Relaxed structures from a DFT study of a recoiling As atom in GaAs (F-43m); bonded to 4 Ga, 144-atom cell at 0 K, 52° from pointing at a bonded neighbour, on a line that passes 1.9 Å from the Ga atom 4.3 Å ahead

They can include metastable forms, forms that only their symmetry keeps from distorting, and reference structures, such as a clean host or a free molecule. Many lattices were held, and may come from another functional. Learned potentials proposed many of the starting structures, and made any amorphous part.

A supercell (72 As and 72 Ga atoms), relaxed in r2SCAN:
144
Lattice="11.3395 -8.5046 -8.5046 11.3395 -8.5046 8.5046 -11.3395 -8.5046 8.5046" pbc="T T T"
Ga 8.505 -8.505 -5.67
As 7.087 -9.922 -4.252
As 12.757 -9.922 -4.252
Ga 8.505 -11.34 -2.835
Ga 14.174 -11.34 -2.835
Ga 5.67 -8.505 -2.835
Ga 11.34 -8.505 -2.835
As 7.087 -12.757 -1.417
As 12.757 -12.757 -1.417
As 4.252 -9.922 -1.417
As 9.922 -9.922 -1.417
As 7.087 -7.087 -1.417
As 4.252 -4.252 -1.417
Ga 2.835 -14.174 0
Ga 8.505 -14.174 0
Ga 14.174 -14.174 0
Ga 0 -11.34 0
Ga 5.67 -11.34 0
Ga 11.34 -11.34 0
Ga 2.835 -8.505 0
Ga 8.505 -8.505 0
Ga 0 -5.67 0
Ga 5.67 -5.67 0
Ga 2.835 -2.835 0
Ga 0 0 0
As 1.417 -15.592 1.417
As 7.087 -15.592 1.417
As 12.757 -15.592 1.417
As 18.427 -15.592 1.417
As -1.417 -12.757 1.417
As 4.252 -12.757 1.417
As 9.922 -12.757 1.417
As 15.592 -12.757 1.417
As 1.417 -9.922 1.417
As 7.087 -9.922 1.417
As 12.757 -9.922 1.417
As -1.417 -7.087 1.417
As 4.252 -7.087 1.417
As 1.417 -4.252 1.417
As -1.417 -1.417 1.417
Ga 2.835 -17.009 2.835
Ga 8.505 -17.009 2.835
Ga 14.174 -17.009 2.835
Ga 0 -14.174 2.835
Ga 5.67 -14.174 2.835
Ga 11.34 -14.174 2.835
Ga 17.009 -14.174 2.835
Ga -2.835 -11.34 2.835
Ga 2.835 -11.34 2.835
Ga 8.505 -11.34 2.835
Ga 14.174 -11.34 2.835
Ga 0 -8.505 2.835
Ga 5.67 -8.505 2.835
Ga 11.34 -8.505 2.835
Ga -2.835 -5.67 2.835
Ga 2.835 -5.67 2.835
Ga 0 -2.835 2.835
As 7.087 -18.427 4.252
As 12.757 -18.427 4.252
As -1.417 -15.592 4.252
As 4.252 -15.592 4.252
As 9.922 -15.592 4.252
As 15.592 -15.592 4.252
As -4.252 -12.757 4.252
As 1.417 -12.757 4.252
As 7.087 -12.757 4.252
As 12.757 -12.757 4.252
As -1.417 -9.922 4.252
As 4.252 -9.922 4.252
As 9.922 -9.922 4.252
As -4.252 -7.087 4.252
As 1.417 -7.087 4.252
As 7.087 -7.087 4.252
As -1.417 -4.252 4.252
As 4.252 -4.252 4.252
Ga 8.505 -19.844 5.67
Ga 14.174 -19.844 5.67
Ga 5.67 -17.009 5.67
Ga 11.34 -17.009 5.67
Ga -2.835 -14.174 5.67
Ga 2.835 -14.174 5.67
Ga 8.505 -14.174 5.67
Ga 14.174 -14.174 5.67
Ga -5.67 -11.34 5.67
Ga 0 -11.34 5.67
Ga 5.67 -11.34 5.67
Ga 11.34 -11.34 5.67
Ga -2.835 -8.505 5.67
Ga 2.835 -8.505 5.67
Ga 8.505 -8.505 5.67
Ga -5.67 -5.67 5.67
Ga 0 -5.67 5.67
Ga 5.67 -5.67 5.67
As 7.087 -21.262 7.087
As 12.757 -21.262 7.087
As 4.252 -18.427 7.087
As 9.922 -18.427 7.087
As 1.417 -15.592 7.087
As 7.087 -15.592 7.087
As 12.757 -15.592 7.087
As -1.417 -12.757 7.087
As 4.252 -12.757 7.087
As 9.922 -12.757 7.087
As -4.252 -9.922 7.087
As 1.417 -9.922 7.087
As 7.087 -9.922 7.087
As 12.757 -9.922 7.087
As -7.087 -7.087 7.087
As -1.417 -7.087 7.087
As 4.252 -7.087 7.087
Ga 8.505 -22.679 8.505
Ga 5.67 -19.844 8.505
Ga 2.835 -17.009 8.505
Ga 8.505 -17.009 8.505
Ga 0 -14.174 8.505
Ga 5.67 -14.174 8.505
Ga -2.835 -11.34 8.505
Ga 2.835 -11.34 8.505
Ga 8.505 -11.34 8.505
Ga -5.67 -8.505 8.505
Ga 0 -8.505 8.505
Ga 5.67 -8.505 8.505
As 7.087 -18.427 9.922
As -1.417 -15.592 9.922
As 4.252 -15.592 9.922
As -4.252 -12.757 9.922
As 1.417 -12.757 9.922
As 7.087 -12.757 9.922
As -7.087 -9.922 9.922
As -1.417 -9.922 9.922
As 4.252 -9.922 9.922
Ga 5.67 -17.009 11.34
Ga -2.835 -14.174 11.34
Ga 2.835 -14.174 11.34
Ga -5.67 -11.34 11.34
Ga 0 -11.34 11.34
Ga 5.67 -11.34 11.34
As 4.252 -18.427 12.757
As 1.417 -15.592 12.757
As -1.417 -12.757 12.757
As 4.252 -12.757 12.757
Ga 2.835 -17.009 14.174
Ga 0 -14.174 14.174
As -1.417 -15.592 15.592

A supercell after a recoil (72 As and 72 Ga atoms), relaxed in r2SCAN:
144
Lattice="11.3395 -8.5046 -8.5046 11.3395 -8.5046 8.5046 -11.3395 -8.5046 8.5046" pbc="T T T"
As 10.021 -9.91 -7.087
Ga 11.445 -11.318 -5.679
Ga 8.598 -8.488 -5.673
As 7.177 -9.912 -4.266
As 12.88 -9.842 -4.291
As 10.043 -12.675 -4.188
Ga 14.053 -11.563 -3.093
Ga 5.749 -8.486 -2.873
Ga 5.756 -14.169 -2.821
Ga 11.439 -14.171 -2.833
Ga 8.576 -11.306 -2.814
As 4.335 -15.578 -1.412
As 10.029 -15.577 -1.409
As 7.177 -12.752 -1.414
As 12.863 -12.753 -1.377
As 4.349 -9.911 -1.436
As 10.004 -9.902 -1.426
As 7.173 -7.095 -1.445
As 4.392 -4.203 -1.427
Ga 0.102 -16.997 0.003
Ga 5.777 -16.992 -0.01
Ga 2.912 -14.151 0.001
Ga 8.589 -14.174 0.006
Ga 14.329 -14.158 0.025
Ga 5.743 -11.354 -0.005
Ga 11.406 -11.311 -0.017
Ga 2.95 -8.485 -0.012
Ga 8.573 -8.519 -0.021
Ga 5.776 -5.666 -0.028
Ga 0.123 -5.644 -0.015
Ga 2.919 -2.806 -0.046
Ga 0.234 -11.257 0.097
As -1.33 -12.708 1.347
As 15.758 -12.625 1.298
As 1.512 -15.578 1.418
As 7.174 -15.582 1.429
As 12.865 -15.574 1.405
As 18.543 -15.571 1.398
As 4.359 -12.779 1.432
As 10.022 -12.748 1.404
As 7.174 -9.95 1.397
As 12.851 -9.947 1.433
As 4.374 -7.088 1.401
As 1.523 -4.22 1.395
As 1.647 -9.892 1.529
As -1.217 -6.901 1.621
Ga 8.567 -17.038 2.831
Ga 14.286 -16.994 2.815
Ga 11.435 -14.17 2.817
Ga 0.079 -14.13 2.786
Ga 17.12 -14.105 2.757
Ga 8.583 -11.362 2.83
Ga 14.322 -11.359 2.824
Ga -2.728 -11.312 2.809
Ga 5.765 -8.544 2.815
Ga 2.9 -5.697 2.778
Ga 3.033 -16.872 2.861
Ga 5.691 -14.255 2.899
Ga 3.006 -11.359 2.897
Ga 0.144 -8.497 2.887
Ga -2.733 -5.561 2.938
As 7.093 -18.517 4.134
As 12.864 -18.422 4.22
As -1.305 -15.578 4.23
As 10.001 -15.593 4.216
As 15.708 -15.542 4.196
As 1.526 -12.776 4.245
As 7.176 -12.793 4.241
As -4.137 -12.742 4.226
As 12.864 -12.749 4.228
As 10.005 -9.935 4.236
As 7.18 -7.131 4.203
As 4.354 -4.299 4.179
As 15.697 -21.249 4.252
As -1.305 -9.924 4.253
As 4.397 -9.938 4.299
As -4.148 -7.054 4.28
As 1.546 -7.081 4.288
As 4.529 -15.77 4.413
Ga 8.375 -20.253 5.24
Ga 3.045 -14.221 5.54
Ga 11.545 -16.883 5.586
Ga -2.748 -14.187 5.643
Ga 14.345 -14.105 5.646
Ga 11.424 -11.351 5.647
Ga 5.617 -5.868 5.606
Ga 14.27 -19.83 5.659
Ga 0.081 -17.006 5.668
Ga 8.584 -14.213 5.664
Ga 0.096 -11.374 5.655
Ga 5.818 -11.359 5.692
Ga -5.529 -11.316 5.658
Ga 2.895 -8.579 5.684
Ga -2.712 -8.489 5.662
Ga 8.606 -8.504 5.659
Ga 6.571 -17.936 6.493
As 6.979 -21.491 6.965
As 1.543 -15.559 7.016
As 12.843 -21.225 7.079
As 7.214 -15.629 7.144
As 12.949 -15.501 7.059
As -1.333 -12.777 7.066
As 4.357 -12.772 7.061
As 10.01 -12.777 7.07
As 1.48 -9.969 7.093
As -4.131 -9.896 7.077
As 7.216 -9.924 7.098
As 12.817 -9.919 7.064
As 4.27 -7.191 7.111
As 8.686 -19.255 7.323
As 10.539 -17.806 7.556
Ga 5.788 -19.626 8.214
Ga 8.569 -22.651 8.429
Ga 0.097 -14.172 8.486
Ga 5.776 -14.172 8.477
Ga 2.956 -11.351 8.48
Ga -2.733 -11.339 8.486
Ga 8.623 -11.349 8.508
Ga 0.108 -8.5 8.5
Ga 5.791 -8.512 8.51
Ga 2.718 -16.759 8.733
Ga 8.642 -16.723 8.796
As -1.315 -15.636 9.863
As -4.16 -12.76 9.889
As 1.531 -12.759 9.894
As 7.189 -12.754 9.924
As -7.054 -9.874 9.859
As -1.326 -9.916 9.907
As 4.355 -9.922 9.909
As 7.181 -18.38 9.958
As 4.4 -15.573 9.964
Ga -5.662 -11.325 11.211
Ga -2.746 -14.239 11.253
Ga 0.109 -11.331 11.292
Ga 5.767 -11.334 11.324
Ga 0.079 -16.998 11.354
Ga 5.79 -17.032 11.405
Ga 2.922 -14.15 11.356
As -1.232 -12.903 12.607
As 4.34 -18.425 12.784
As 1.528 -15.598 12.759
Ga 2.928 -17.014 14.188
Ga 0.112 -14.189 14.188
As -1.319 -15.593 15.582

A supercell after a recoil (72 As and 72 Ga atoms), relaxed in r2SCAN:
144
Lattice="11.3395 -8.5046 -8.5046 11.3395 -8.5046 8.5046 -11.3395 -8.5046 8.5046" pbc="T T T"
Ga 8.567 -8.517 -5.667
As 7.14 -9.922 -4.254
As 12.845 -9.885 -4.26
As 10.014 -12.669 -4.172
Ga 14.061 -11.587 -3.082
Ga 5.723 -8.481 -2.862
Ga 8.544 -11.308 -2.797
Ga 11.396 -8.558 -2.779
As 10.01 -15.575 -1.412
As 7.145 -12.763 -1.407
As 12.847 -12.775 -1.387
As 4.329 -9.92 -1.417
As 9.967 -9.925 -1.385
As 7.143 -7.082 -1.43
As 4.4 -4.175 -1.418
Ga 0.093 -17 0.009
Ga 11.428 -16.99 0.001
Ga 2.96 -14.223 0.023
Ga 8.576 -14.168 0.005
Ga 14.334 -14.149 0.021
Ga 0.093 -11.648 0.04
Ga 5.716 -11.376 0.024
Ga 11.398 -11.326 -0.022
Ga 2.855 -8.513 -0.043
Ga 8.54 -8.509 -0.006
Ga 5.734 -5.666 -0.003
Ga 0.118 -5.648 -0.005
Ga 2.936 -2.805 -0.006
As 15.781 -12.58 1.237
As 10.007 -18.422 1.416
As 7.169 -15.602 1.427
As 12.863 -15.56 1.402
As 18.503 -15.599 1.403
As 10.002 -12.728 1.394
As 1.45 -9.994 1.36
As 12.847 -9.958 1.419
As 7.138 -9.936 1.411
As 4.312 -7.115 1.39
As 1.516 -4.217 1.41
As -1.34 -1.41 1.411
As 1.528 -15.622 1.455
As 4.342 -12.821 1.481
As -1.313 -12.939 1.565
As -1.302 -6.875 1.596
Ga 17.1 -14.091 2.737
Ga 5.799 -19.821 2.82
Ga 8.571 -17.022 2.841
Ga 14.258 -16.99 2.833
Ga 11.439 -14.123 2.784
Ga 14.34 -11.354 2.797
Ga -2.734 -11.343 2.769
Ga 2.896 -11.342 2.816
Ga 8.567 -11.339 2.824
Ga 0.075 -8.518 2.793
Ga 5.724 -8.522 2.828
Ga 2.894 -5.697 2.79
Ga 0.072 -2.829 2.824
Ga 2.999 -16.988 2.864
Ga 5.747 -14.273 2.929
Ga 0.105 -14.292 2.956
Ga -2.761 -5.55 2.957
As 9.985 -15.514 4.15
As 12.833 -18.407 4.245
As 15.695 -15.526 4.191
As 7.161 -12.759 4.249
As -4.157 -12.736 4.214
As 12.875 -12.724 4.21
As -1.33 -9.933 4.226
As 9.998 -9.937 4.248
As 1.497 -7.106 4.236
As 7.164 -7.12 4.225
As 4.379 -4.303 4.199
As 15.672 -21.257 4.257
As 7.182 -18.456 4.295
As -1.35 -15.674 4.317
As 1.534 -12.801 4.272
As 4.318 -9.94 4.251
As -4.168 -7.072 4.266
As 4.437 -15.787 4.439
Ga 8.553 -20.1 5.456
Ga 11.498 -16.793 5.527
Ga 3 -14.206 5.647
Ga 8.57 -14.185 5.649
Ga 14.362 -14.062 5.638
Ga 0.078 -11.375 5.647
Ga 0.079 -5.682 5.649
Ga 14.253 -19.827 5.672
Ga -2.774 -14.183 5.652
Ga 11.431 -11.352 5.653
Ga -5.525 -11.305 5.656
Ga 5.756 -11.331 5.662
Ga -2.719 -8.492 5.65
Ga 2.876 -8.547 5.663
Ga 8.593 -8.502 5.668
Ga 5.674 -5.804 5.663
Ga -5.602 -5.686 5.68
Ga 5.721 -17.453 6.089
As 7.06 -21.375 6.987
As 12.961 -15.447 7.021
As 10.003 -24.087 7.087
As 12.92 -21.35 7.058
As 1.501 -15.579 7.051
As 7.082 -15.568 7.05
As -1.343 -12.779 7.067
As 10.006 -12.776 7.074
As 4.328 -12.727 7.084
As -4.115 -9.907 7.081
As 1.455 -9.94 7.081
As 7.181 -9.927 7.083
As 12.831 -9.922 7.082
As 4.278 -7.166 7.095
As -6.989 -7.129 7.093
As 9.369 -19.44 7.554
As 10.631 -17.431 7.605
Ga 5.847 -19.53 8.137
Ga 8.561 -22.667 8.502
Ga 0.064 -14.171 8.51
Ga 5.752 -14.127 8.478
Ga 8.597 -11.351 8.493
Ga -2.733 -11.35 8.5
Ga 2.905 -11.324 8.486
Ga -5.554 -8.521 8.499
Ga 5.753 -8.527 8.507
Ga 8.606 -16.62 8.59
Ga 2.717 -16.76 8.744
As 7.259 -18.336 9.823
As -1.338 -15.639 9.884
As -4.159 -12.772 9.91
As 1.511 -12.76 9.901
As 7.171 -12.739 9.933
As -6.98 -9.922 9.922
As 4.317 -9.918 9.918
As 4.393 -15.558 9.957
Ga 5.818 -17.052 11.327
Ga 0.069 -17.018 11.342
Ga -2.751 -14.233 11.284
Ga 0.104 -11.331 11.309
Ga 5.732 -11.337 11.326
Ga 2.904 -14.158 11.36
As -1.26 -12.871 12.628
As 4.366 -18.421 12.749
As 1.516 -15.628 12.745
Ga 2.933 -17.036 14.17
Ga 0.105 -14.21 14.162
